Relaxed surfaces of Mn4Ni15Ga (P4/mmm)

Miller indices refer to the conventional cell with roughly a = 3.6 Å, c = 17.8 Å. A slab's termination, or an adsorbate's site, needn't be the most stable one. Unless it was free, the lattice is the bulk crystal's, which may come from another functional.

A (001) slab (1 Ga, 4 Mn and 15 Ni atoms, net moment 23.7 μB), relaxed in r2SCAN with the first 8 atoms held:
20
Lattice="3.5518 0 0 0 3.5518 0 0 0 30.2038" pbc="T T F"
Mn 0 0 12.456
Ni 1.776 1.776 12.453
Ni 1.776 0 14.226
Ni 0 1.776 14.226
Mn 0 0 15.997
Ni 1.776 1.776 16
Ni 1.776 0 17.772
Ni 0 1.776 17.772
Ni 1.776 0 7.175
Ni 0 1.776 7.175
Mn 0 0 8.915
Ni 1.776 1.776 8.876
Ni 1.776 0 10.682
Ni 0 1.776 10.682
Mn 0 0 19.53
Ni 1.776 1.776 19.559
Ni 1.776 0 21.308
Ni 0 1.776 21.308
Ni 1.776 1.776 23.007
Ga 0 0 23.052

A (100) slab (3 Ga, 12 Mn and 45 Ni atoms, net moment 73 μB), relaxed in r2SCAN with the first 20 atoms held:
60
Lattice="3.5518 0 0 0 17.6749 0 0 0 23.1595" pbc="T T F"
Ni 1.776 0 10.692
Ni 0 1.751 10.692
Ni 1.776 3.513 10.692
Ni 0 5.292 10.692
Ni 1.776 7.064 10.692
Ni 0 8.837 10.692
Ni 1.776 10.611 10.692
Ni 0 12.383 10.692
Ni 1.776 14.162 10.692
Ni 0 15.924 10.692
Ga 0 0 12.468
Ni 1.776 1.751 12.468
Mn 0 3.522 12.468
Ni 1.776 5.292 12.468
Mn 0 7.067 12.468
Ni 1.776 8.837 12.468
Mn 0 10.608 12.468
Ni 1.776 12.383 12.468
Mn 0 14.153 12.468
Ni 1.776 15.924 12.468
Ni 1.776 0 7.214
Ni 0 1.752 7.193
Ni 1.776 3.534 7.181
Ni 0 5.294 7.185
Ni 1.776 7.065 7.183
Ni 0 8.837 7.185
Ni 1.776 10.61 7.183
Ni 0 12.381 7.185
Ni 1.776 14.141 7.181
Ni 0 15.923 7.193
Ga 0 0 8.927
Ni 1.776 1.759 8.893
Mn 0 3.525 8.921
Ni 1.776 5.293 8.888
Mn 0 7.065 8.923
Ni 1.776 8.837 8.884
Mn 0 10.61 8.923
Ni 1.776 12.382 8.888
Mn 0 14.15 8.921
Ni 1.776 15.916 8.893
Ni 1.776 0 14.19
Ni 0 1.744 14.246
Ni 1.776 7.062 14.245
Ni 0 8.837 14.249
Ni 1.776 10.613 14.245
Ni 0 15.931 14.246
Ni 1.776 3.486 14.272
Ni 0 5.28 14.252
Ni 0 12.395 14.252
Ni 1.776 14.189 14.272
Ni 1.776 1.648 15.918
Ni 1.776 5.285 15.879
Ni 1.776 8.837 15.89
Ni 1.776 12.39 15.879
Ni 1.776 16.026 15.918
Ga 0 0 16.074
Mn 0 3.485 16.086
Mn 0 7.061 16.075
Mn 0 10.614 16.075
Mn 0 14.189 16.086

A (101) slab (3 Ga, 12 Mn and 45 Ni atoms, net moment 74.2 μB), relaxed in r2SCAN with the first 22 atoms held:
60
Lattice="3.5518 0 0 0 18.0283 0 0 0 24.731" pbc="T T F"
Ni 1.776 1.017 10.622
Ni 1.776 10.053 10.627
Mn 0 2.753 10.971
Ni 0 11.79 10.976
Ni 1.776 4.489 11.32
Ni 1.776 13.534 11.326
Mn 0 6.229 11.67
Ni 0 15.262 11.673
Ni 1.776 7.965 12.018
Ni 1.776 16.979 12.018
Ni 0 0.667 12.363
Mn 0 9.7 12.367
Ni 1.776 2.395 12.71
Ni 1.776 11.44 12.717
Ni 0 4.139 13.061
Mn 0 13.176 13.065
Ni 1.776 5.876 13.41
Ni 1.776 14.912 13.414
Ni 0 7.615 13.759
Ga 0 16.629 13.759
Ni 1.776 0.317 14.104
Ni 1.776 9.353 14.109
Ni 1.776 1.586 7.325
Mn 0 3.446 7.444
Ni 0 12.641 7.577
Ni 1.776 14.271 7.948
Ni 1.776 5.154 7.972
Mn 0 6.928 8.136
Ni 0 15.969 8.254
Ni 1.776 17.612 8.55
Ni 1.776 8.622 8.657
Mn 0 10.422 8.821
Ni 0 1.329 8.85
Ni 1.776 3.073 9.215
Ni 1.776 12.162 9.196
Ni 0 4.828 9.575
Mn 0 13.891 9.621
Ni 1.776 6.578 9.933
Ni 1.776 15.619 9.95
Ni 0 8.322 10.271
Ga 0 17.348 10.288
Mn 0 2.059 14.439
Ni 0 11.09 14.481
Ni 1.776 3.774 14.834
Ni 1.776 12.801 14.841
Mn 0 5.505 15.132
Ni 0 14.544 15.125
Ni 1.776 7.247 15.479
Ni 1.776 16.362 15.535
Ni 0 0 15.826
Mn 0 9.012 15.85
Ni 1.776 1.72 16.146
Ni 1.776 10.679 16.198
Ni 0 3.441 16.51
Mn 0 12.477 16.619
Ni 1.776 5.179 16.849
Ni 1.776 14.296 16.764
Ni 0 6.903 17.14
Ga 0 15.928 17.128
Ni 1.776 8.536 17.489

A (102) slab (4 Ga, 16 Mn and 60 Ni atoms, net moment 98.1 μB), relaxed in r2SCAN with the first 28 atoms held:
80
Lattice="3.5518 0 0 0 19.049 0 0 0 27.1367" pbc="T T F"
Ni 1.776 8.841 11.432
Mn 0 18.344 11.423
Ni 0 4.889 11.758
Ni 1.776 14.413 11.758
Ni 1.776 0.937 12.083
Mn 0 10.483 12.092
Ni 1.776 6.534 12.419
Ni 0 16.038 12.411
Mn 0 2.584 12.745
Ni 1.776 12.126 12.752
Ni 0 8.178 13.08
Ni 1.776 17.673 13.068
Ni 1.776 4.226 13.405
Ga 0 13.751 13.405
Ni 0 0.275 13.731
Ni 1.776 9.829 13.743
Mn 0 5.869 14.066
Ni 1.776 15.376 14.058
Ni 1.776 1.919 14.392
Ni 0 11.464 14.4
Ni 1.776 7.516 14.728
Mn 0 17.019 14.719
Ni 0 3.564 15.053
Ni 1.776 13.089 15.053
Mn 0 9.158 15.388
Ni 1.776 18.661 15.379
Ni 1.776 5.21 15.715
Ni 0 14.714 15.706
Ni 0 3.06 7.251
Ni 1.776 12.542 7.284
Mn 0 8.53 7.478
Ni 1.776 17.852 7.611
Ni 1.776 4.572 7.924
Ni 0 14.1 7.919
Mn 0 0.647 8.06
Ni 1.776 10.206 8.167
Ni 0 6.19 8.492
Ni 1.776 15.669 8.463
Ni 1.776 2.295 8.75
Mn 0 11.79 8.806
Ni 1.776 7.84 9.056
Ni 0 17.352 9.074
Mn 0 3.903 9.507
Ni 1.776 13.446 9.494
Ni 1.776 19.019 9.737
Ni 0 9.5 9.772
Ni 1.776 5.568 10.114
Ga 0 15.108 10.137
Ni 0 1.586 10.42
Ni 1.776 11.145 10.47
Ni 1.776 16.712 10.748
Mn 0 7.207 10.765
Ni 1.776 3.233 11.112
Ni 0 12.789 11.112
Mn 0 1.257 16.041
Ni 1.776 10.791 16.068
Ni 1.776 16.358 16.346
Ni 0 6.862 16.396
Ni 1.776 2.893 16.696
Ga 0 12.406 16.692
Ni 0 18.006 17.042
Ni 1.776 8.474 17.068
Mn 0 4.539 17.314
Ni 1.776 14.06 17.33
Ni 1.776 0.579 17.715
Ni 0 10.114 17.679
Mn 0 15.722 18.005
Ni 1.776 6.178 18.06
Ni 0 2.257 18.378
Ni 1.776 11.842 18.399
Ni 1.776 17.291 18.651
Mn 0 7.808 18.779
Ni 1.776 3.904 18.948
Ni 0 13.429 18.949
Ni 1.776 9.593 19.25
Mn 0 18.954 19.386
Ni 1.776 14.985 19.546
Ni 0 5.376 19.569
Ni 1.776 1.716 19.833
Ga 0 11.136 19.887
